Relaxed point defects in Zr3N4 (C2/m)

Each is one defect in a periodic cell, named by the atoms that it adds and removes. Nearby atoms may have rearranged, and its site needn't be the most stable one. Unless it was free, the lattice is the bulk crystal's, which may come from another functional.

One interstitial He atom (HeN8Zr6), relaxed in r2SCAN with the lattice free:
15
Lattice="5.3445 -1.6234 0.0214 -0.0007 6.4915 0.0004 -1.5373 -3.2453 5.5323" pbc="T T T"
N 3.35 -0.007 0.883
N 3.345 3.252 0.887
Zr 2.012 4.861 1.249
Zr 2.017 1.629 1.266
N 0.605 0.001 2.225
N 0.595 3.246 2.167
Zr 4.49 0 2.775
Zr 4.49 3.245 2.775
N 3.031 1.622 3.303
N 3.04 -1.623 3.361
Zr 1.624 -3.238 4.279
Zr 1.619 -0.007 4.262
N 0.291 -1.63 4.641
N 0.286 1.63 4.645
He 3.72 1.623 5.541
